Relaxed point defects in SrB5C2N2H3 (Cmc21)

Each is one defect in a periodic cell, named by the atoms that it adds and removes. Nearby atoms may have rearranged, and its site needn't be the most stable one. Unless it was free, the lattice is the bulk crystal's, which may come from another functional.

Be in place of one B atom (B39BeC16H24N16Sr8, charge -1), loosely relaxed in r2SCAN:
104
Lattice="5.2212 0 -9.0004 -5.2212 0 -9.0004 0 10.4172 0" pbc="T T T"
B 0.001 5.307 -16.699
B -0.023 10.394 -16.619
N 1.217 10.4 -15.864
Sr 0 2.491 -15.053
H -0.004 7.97 -14.734
B -1.28 5.111 -14.456
B 1.283 5.13 -14.456
B -1.334 10.288 -14.415
B 1.302 10.32 -14.414
C 0.001 5.049 -13.707
B 0.003 8.469 -13.595
C -0.01 10.169 -13.644
H -1.622 2.82 -13.022
H 1.622 2.822 -13.044
H -0.981 7.987 -13.014
H 0.999 8.001 -13.028
B 0.001 5.129 -12.202
B -2.61 5.231 -12.172
B 2.611 5.201 -12.171
B -2.61 10.279 -12.157
B 2.611 10.307 -12.176
B -0.006 10.376 -12.133
N 1.306 5.212 -11.437
N -1.304 5.251 -11.439
N -1.297 10.354 -11.409
N 1.307 10.398 -11.406
Sr 2.612 2.602 -10.588
Sr -2.608 2.739 -10.477
Sr 0.002 7.921 -10.532
H -2.61 7.687 -10.264
H 0.06 2.432 -10.221
H 2.611 7.62 -10.243
B -3.942 5.341 -9.958
B -1.279 5.341 -9.958
B 1.282 5.291 -9.958
B 3.939 5.29 -9.958
B 1.329 0.043 -9.922
B 3.892 0.045 -9.921
B -3.878 0.186 -9.942
B -1.34 0.187 -9.943
C -2.609 0.508 -9.275
C 2.611 0.053 -9.173
C 0.008 0.217 -9.156
C 0.001 5.381 -9.206
C 2.611 5.4 -9.193
C -2.61 5.477 -9.195
B 0.082 1.913 -9.087
B 5.142 1.913 -9.088
B 2.611 7.107 -9.112
B -2.611 7.177 -9.132
H -4.348 2.42 -8.485
H -0.869 2.42 -8.484
H 1.103 2.358 -8.533
H 4.122 2.36 -8.533
H -3.598 7.644 -8.55
H -1.624 7.645 -8.549
H 1.625 7.569 -8.527
H 3.598 7.569 -8.527
B 2.611 0.022 -7.662
Be -2.611 0.27 -7.653
B -2.611 5.249 -7.667
B 2.611 5.197 -7.669
B -0.001 5.307 -7.698
B 0.024 10.393 -7.616
N -3.914 5.227 -6.937
N -1.306 5.227 -6.937
N 1.305 5.195 -6.937
N 3.917 5.195 -6.938
N -1.217 10.399 -6.864
N 1.332 10.354 -6.898
N 3.892 10.354 -6.898
Sr 0.001 2.49 -6.052
Sr -2.612 7.885 -6.144
Sr 2.61 7.748 -6.049
H -2.609 2.78 -5.758
H 2.613 2.774 -5.74
H 0.006 7.971 -5.734
B -1.283 5.13 -5.456
B 1.281 5.111 -5.456
B -1.3 10.319 -5.415
B 1.335 10.288 -5.414
C -2.61 4.992 -4.695
C 0 5.05 -4.707
C 2.611 4.99 -4.692
C 2.611 10.219 -4.664
C -2.609 10.272 -4.679
B -2.61 3.29 -4.624
B 2.611 3.282 -4.605
B -0.002 8.469 -4.595
C 0.012 10.169 -4.642
H -1.622 2.823 -4.042
H 1.622 2.819 -4.024
H -0.999 8 -4.03
H 0.981 7.988 -4.013
B -0.001 5.129 -3.201
B 0.007 10.376 -3.132
N -1.305 5.21 -2.437
N 1.305 5.252 -2.438
N -1.305 10.401 -2.405
N 1.298 10.354 -2.408
Sr 0 7.92 -1.535
H -0.058 2.433 -1.221
C -0.006 0.218 -0.157
C 0 5.38 -0.206

Be in place of one B atom (B39BeC16H24N16Sr8, charge +1), loosely relaxed in r2SCAN:
104
Lattice="5.2212 0 -9.0004 -5.2212 0 -9.0004 0 10.4172 0" pbc="T T T"
B 0.037 5.292 -16.663
B -0.012 10.395 -16.644
Sr 0.016 2.557 -15.003
H 0.013 7.977 -14.738
B -1.244 5.13 -14.422
B 1.316 5.114 -14.421
B -1.326 10.325 -14.434
B 1.325 10.306 -14.432
C 0.037 5.056 -13.67
C 0.002 10.194 -13.674
B -2.575 3.333 -13.559
B 0.002 8.485 -13.605
H -1.591 2.866 -12.968
H 1.664 2.853 -12.99
H -0.989 8.024 -13.025
H 0.989 8.027 -13.013
B 0.037 5.138 -12.168
B -2.605 10.355 -12.18
B 0.006 10.396 -12.151
B 2.606 10.372 -12.174
B 2.646 5.24 -12.134
B -2.572 5.266 -12.136
N 1.303 0.03 -11.412
N -1.267 5.249 -11.401
N 1.342 5.225 -11.401
N -1.301 10.389 -11.428
H -0.045 2.678 -11.117
Sr 2.721 2.688 -10.585
Sr 0.056 7.796 -10.566
Sr -2.688 2.779 -10.545
H -0.006 2.719 -10.346
H -2.579 7.647 -10.202
H 2.641 7.611 -10.215
B -1.312 10.354 -9.966
B 1.314 0.081 -9.924
B 3.888 0.149 -9.929
B -3.895 0.158 -9.938
B 1.321 5.241 -9.918
B -3.904 5.341 -9.918
B -1.247 5.263 -9.918
B 3.977 5.312 -9.919
C -2.584 0.197 -9.17
C 2.599 0.25 -9.176
C 0.037 5.217 -9.171
C -2.573 5.416 -9.157
C 2.648 5.387 -9.156
C -0.011 10.295 -9.176
B -2.561 7.127 -9.072
B 2.63 7.1 -9.081
H -4.191 2.384 -8.477
H 4.269 2.4 -8.464
H 1.627 7.548 -8.513
H -3.541 7.59 -8.473
H -1.559 7.574 -8.503
H 3.609 7.572 -8.488
Be -1.198 1.098 -8.433
H -1.074 2.465 -8.243
B 2.615 0.085 -7.676
B 0.036 5.222 -7.661
B 0.053 10.219 -7.656
B -2.656 10.388 -7.661
B -2.573 5.185 -7.634
B 2.649 5.178 -7.632
N -3.878 5.181 -6.901
N -1.268 5.174 -6.9
N 1.342 5.154 -6.901
N 3.955 5.183 -6.901
N -3.927 10.333 -6.917
N 1.324 10.326 -6.911
N -1.304 10.353 -6.936
N 3.916 10.387 -6.917
Sr -2.603 7.693 -5.98
Sr 2.611 7.747 -6.036
Sr 0.044 2.565 -5.924
H -2.576 2.805 -5.708
H 2.641 2.806 -5.683
H -0.021 8.012 -5.699
B -1.243 5.133 -5.421
B 1.32 5.135 -5.42
B 1.336 10.329 -5.429
B -1.329 10.351 -5.422
C -2.573 5.024 -4.657
C 2.648 5.038 -4.655
C 0.038 5.091 -4.669
C 0.002 10.244 -4.667
C -2.61 10.301 -4.687
C 2.614 10.305 -4.682
B -2.577 3.322 -4.582
B -0.007 8.528 -4.57
H -1.584 2.854 -3.997
H 1.654 2.877 -3.97
H -0.991 8.081 -3.969
H 0.99 8.076 -3.997
B 0.037 5.164 -3.165
B -0.002 0.047 -3.14
N -1.308 0.073 -2.411
N 1.313 0.052 -2.405
N -1.268 5.252 -2.403
N 1.343 5.275 -2.402
Sr 0.008 7.878 -1.528
H 0.027 2.468 -1.183
C 0.006 0.236 -0.164
C 0.037 5.39 -0.168
B 0.03 1.944 -0.053

Be in place of one B atom (B39BeC16H24N16Sr8, atomic moments summing to 0.7 μB), loosely relaxed in r2SCAN:
104
Lattice="5.2212 0 -9.0004 -5.2212 0 -9.0004 0 10.4172 0" pbc="T T T"
B 0.001 5.296 -16.7
B -0.039 10.395 -16.617
N 1.212 10.365 -15.892
Sr -0.004 2.514 -15.04
H -0.012 7.975 -14.727
B -1.28 5.117 -14.457
B 1.282 5.122 -14.457
B -1.335 10.297 -14.413
B 1.305 10.307 -14.426
C 0.001 5.055 -13.707
B -0.006 8.472 -13.591
C -0.012 10.179 -13.647
H -1.619 2.845 -13.009
H 1.621 2.83 -13.041
H -0.989 8 -13.005
H 0.991 8.009 -13.02
B 0.002 5.135 -12.202
B 2.611 5.214 -12.171
B -2.61 5.255 -12.174
B -2.61 10.281 -12.154
B 2.611 10.314 -12.187
B 0.004 10.382 -12.128
N 1.306 5.223 -11.437
N -1.304 5.264 -11.44
N -1.301 10.354 -11.398
N 1.31 10.41 -11.412
Sr 2.611 2.639 -10.577
Sr -2.609 2.798 -10.565
Sr 0.025 7.865 -10.565
H -2.61 7.688 -10.253
H 0.022 2.455 -10.222
H 2.61 7.608 -10.246
B -3.94 5.338 -9.956
B -1.28 5.338 -9.956
B 1.282 5.285 -9.956
B 3.94 5.285 -9.956
B 1.34 0.067 -9.929
B 3.883 0.068 -9.929
B -3.944 0.184 -9.929
B -1.276 0.185 -9.926
C -2.612 0.395 -9.366
C 2.611 0.083 -9.173
C 0.033 0.252 -9.15
C 0 5.367 -9.206
C 2.611 5.387 -9.193
C -2.61 5.469 -9.193
B 0.046 1.948 -9.086
B 2.611 7.097 -9.113
B -2.61 7.175 -9.121
H -4.287 2.425 -8.495
H -0.934 2.42 -8.492
H 1.05 2.404 -8.522
H 4.172 2.407 -8.524
H -3.599 7.639 -8.537
H -1.621 7.639 -8.538
H 1.623 7.56 -8.531
H 3.599 7.56 -8.531
B 2.611 0.04 -7.661
B -2.61 5.231 -7.669
B 2.611 5.184 -7.669
B -0.001 5.295 -7.699
Be -2.607 0.047 -7.648
B 0.041 10.391 -7.616
N -3.914 5.208 -6.937
N -1.306 5.208 -6.938
N 1.305 5.185 -6.937
N 3.918 5.185 -6.938
N -1.209 10.356 -6.89
N 1.335 10.363 -6.897
N 3.888 10.364 -6.897
Sr 2.611 7.74 -6.052
Sr 0.004 2.512 -6.036
Sr -2.612 7.774 -6.044
H -2.609 2.786 -5.756
H 2.613 2.779 -5.723
H 0.013 7.972 -5.727
B -1.281 5.121 -5.457
B 1.281 5.116 -5.457
B -1.302 10.303 -5.425
B 1.337 10.295 -5.412
C -2.61 5.003 -4.695
C 2.612 5.01 -4.693
C 0.001 5.052 -4.707
C 2.612 10.233 -4.659
C -2.609 10.26 -4.695
B -2.611 3.296 -4.622
B 2.612 3.302 -4.595
B 0.007 8.47 -4.591
C 0.013 10.176 -4.646
H -1.623 2.83 -4.038
H 1.622 2.844 -4.01
H -0.99 8.006 -4.02
H 0.989 7.998 -4.004
B -0.001 5.134 -3.202
B -0.002 10.381 -3.129
N -1.304 5.221 -2.437
N 1.305 5.264 -2.439
N -1.309 10.411 -2.411
N 1.301 10.354 -2.399
Sr -0.024 7.866 -1.565
H -0.022 2.459 -1.225
C -0.032 0.257 -0.15
C 0.001 5.369 -0.206
B -0.045 1.952 -0.089
